Relaxed structures from a DFT study of HfF4 adsorbed on bare Mo(110)

They can include metastable forms and reference structures, such as a clean host or a free molecule. Learned potentials proposed many of the starting structures, and made any amorphous part.

A slab (F4HfMo64), relaxed in r2SCAN+rVV10 with the first 32 atoms held:
69
Lattice="10.8912 0 0 -3.6304 10.2683 0 0 0 28" pbc="T T F"
Mo 0.908 1.284 5
Mo 3.63 1.284 5
Mo 6.353 1.284 5
Mo 9.076 1.284 5
Mo 0 3.851 5
Mo 2.723 3.851 5
Mo 5.446 3.851 5
Mo 8.168 3.851 5
Mo -0.908 6.418 5
Mo 1.815 6.418 5
Mo 4.538 6.418 5
Mo 7.261 6.418 5
Mo -1.815 8.985 5
Mo 0.908 8.985 5
Mo 3.63 8.985 5
Mo 6.353 8.985 5
Mo 0 0 7.223
Mo 2.723 0 7.223
Mo 5.446 0 7.223
Mo 8.168 0 7.223
Mo -0.908 2.567 7.223
Mo 1.815 2.567 7.223
Mo 4.538 2.567 7.223
Mo 7.261 2.567 7.223
Mo -1.815 5.134 7.223
Mo 0.908 5.134 7.223
Mo 3.63 5.134 7.223
Mo 6.353 5.134 7.223
Mo -2.723 7.701 7.223
Mo 0 7.701 7.223
Mo 2.723 7.701 7.223
Mo 5.446 7.701 7.223
Mo 3.621 1.27 9.444
Mo 7.283 6.448 9.409
Mo 0.903 1.287 9.454
Mo 6.347 1.296 9.466
Mo 9.058 1.293 9.462
Mo 2.737 3.849 9.466
Mo 5.435 3.836 9.453
Mo -0.002 3.854 9.454
Mo 8.17 3.85 9.453
Mo -0.904 6.413 9.454
Mo 1.831 6.403 9.462
Mo 4.537 6.42 9.452
Mo -1.807 8.996 9.458
Mo 0.912 8.981 9.454
Mo 3.634 8.984 9.454
Mo 6.348 8.987 9.454
Mo 6.386 5.182 11.505
Mo 4.506 2.522 11.614
Mo 1.79 2.555 11.566
Mo 9.978 2.573 11.578
Mo -1.811 5.143 11.604
Mo 0.895 5.128 11.584
Mo 0.002 7.692 11.586
Mo 2.73 7.697 11.578
Mo 5.453 7.709 11.604
Mo 8.157 7.685 11.572
Mo -0.927 10.241 11.568
Mo 1.812 10.241 11.567
Mo 4.536 10.255 11.583
Mo 7.252 10.267 11.586
Mo 7.305 2.573 11.72
Mo 3.621 5.177 11.722
F 4.512 2.531 13.779
F 7.088 2.719 13.892
F 3.829 5.022 13.888
Hf 5.683 4.187 14.027
F 6.371 5.168 15.501

A slab (F4HfMo64), relaxed in rev-vdW-DF2 with the first 32 atoms held:
69
Lattice="10.9054 0 0 -3.6351 10.2817 0 0 0 28.0364" pbc="T T F"
Mo 0.909 1.286 5.007
Mo 3.635 1.286 5.007
Mo 6.361 1.286 5.007
Mo 9.088 1.286 5.007
Mo 0 3.856 5.007
Mo 2.727 3.856 5.007
Mo 5.453 3.856 5.007
Mo 8.179 3.856 5.007
Mo -0.909 6.426 5.007
Mo 1.817 6.426 5.007
Mo 4.544 6.426 5.007
Mo 7.27 6.426 5.007
Mo -1.817 8.997 5.007
Mo 0.909 8.997 5.007
Mo 3.635 8.997 5.007
Mo 6.361 8.997 5.007
Mo 0 0 7.232
Mo 2.727 0 7.232
Mo 5.453 0 7.232
Mo 8.179 0 7.232
Mo -0.909 2.57 7.232
Mo 1.817 2.57 7.232
Mo 4.544 2.57 7.232
Mo 7.27 2.57 7.232
Mo -1.817 5.141 7.232
Mo 0.909 5.141 7.232
Mo 3.635 5.141 7.232
Mo 6.361 5.141 7.232
Mo -2.727 7.711 7.232
Mo 0 7.711 7.232
Mo 2.727 7.711 7.232
Mo 5.453 7.711 7.232
Mo 7.292 6.456 9.419
Mo 0.904 1.288 9.465
Mo 3.625 1.272 9.456
Mo 6.355 1.299 9.478
Mo 9.069 1.295 9.473
Mo 5.442 3.841 9.464
Mo -0.001 3.858 9.465
Mo 2.742 3.854 9.478
Mo 8.179 3.854 9.465
Mo -0.907 6.421 9.464
Mo 1.833 6.412 9.473
Mo 4.543 6.426 9.465
Mo -1.81 9.007 9.468
Mo 0.913 8.993 9.465
Mo 3.638 8.996 9.464
Mo 6.356 8.996 9.464
Mo 6.392 5.184 11.523
Mo 4.512 2.525 11.625
Mo -0.912 2.578 11.591
Mo 1.79 2.558 11.581
Mo 0.898 5.133 11.595
Mo -1.812 5.151 11.616
Mo 0.001 7.704 11.598
Mo 2.734 7.71 11.591
Mo 5.461 7.72 11.616
Mo 8.169 7.696 11.586
Mo -0.928 10.255 11.584
Mo 1.815 10.252 11.581
Mo 4.541 10.269 11.595
Mo 7.263 10.28 11.598
Mo 7.314 2.576 11.727
Mo 3.626 5.184 11.727
F 4.51 2.523 13.808
F 7.118 2.728 13.918
F 3.835 5.05 13.918
Hf 5.688 4.189 14.057
F 6.405 5.202 15.51

A slab (F4HfMo64), relaxed in vdW-DF2 with the first 32 atoms held:
69
Lattice="11.1831 0 0 -3.7277 10.5435 0 0 0 28.7504" pbc="T T F"
Mo 0.932 1.318 5.134
Mo 3.727 1.318 5.134
Mo 6.523 1.318 5.134
Mo 9.319 1.318 5.134
Mo 0 3.954 5.134
Mo 2.796 3.954 5.134
Mo 5.592 3.954 5.134
Mo 8.387 3.954 5.134
Mo -0.932 6.59 5.134
Mo 1.864 6.59 5.134
Mo 4.66 6.59 5.134
Mo 7.456 6.59 5.134
Mo -1.864 9.226 5.134
Mo 0.932 9.226 5.134
Mo 3.727 9.226 5.134
Mo 6.523 9.226 5.134
Mo 0 0 7.417
Mo 2.796 0 7.417
Mo 5.592 0 7.417
Mo 8.387 0 7.417
Mo -0.932 2.636 7.417
Mo 1.864 2.636 7.417
Mo 4.66 2.636 7.417
Mo 7.456 2.636 7.417
Mo -1.864 5.272 7.417
Mo 0.932 5.272 7.417
Mo 3.727 5.272 7.417
Mo 6.523 5.272 7.417
Mo -2.796 7.907 7.417
Mo 0 7.907 7.417
Mo 2.796 7.907 7.417
Mo 5.592 7.907 7.417
Mo 0.928 1.322 9.709
Mo 3.718 1.304 9.698
Mo 6.518 1.333 9.724
Mo 9.299 1.328 9.716
Mo 5.581 3.939 9.717
Mo -0.002 3.957 9.708
Mo 2.812 3.954 9.724
Mo 8.385 3.954 9.714
Mo -0.93 6.586 9.708
Mo 1.88 6.574 9.716
Mo 4.66 6.587 9.714
Mo 7.479 6.622 9.659
Mo -1.856 9.237 9.713
Mo 0.937 9.223 9.709
Mo 3.731 9.225 9.708
Mo 6.519 9.226 9.708
Mo 6.55 5.31 11.84
Mo 11.176 0 11.895
Mo 1.837 2.621 11.876
Mo 4.62 2.579 11.915
Mo 10.246 2.643 11.888
Mo -1.862 5.29 11.907
Mo 0.924 5.261 11.891
Mo 0.002 7.901 11.895
Mo 2.804 7.905 11.888
Mo 5.609 7.915 11.907
Mo 8.376 7.891 11.882
Mo -0.956 10.509 11.88
Mo 1.859 10.513 11.876
Mo 4.652 10.533 11.891
Mo 7.52 2.637 12.027
Mo 3.708 5.333 12.027
F 4.628 2.592 14.164
F 7.299 2.834 14.292
F 3.964 5.189 14.29
Hf 5.821 4.28 14.455
F 6.574 5.35 15.892
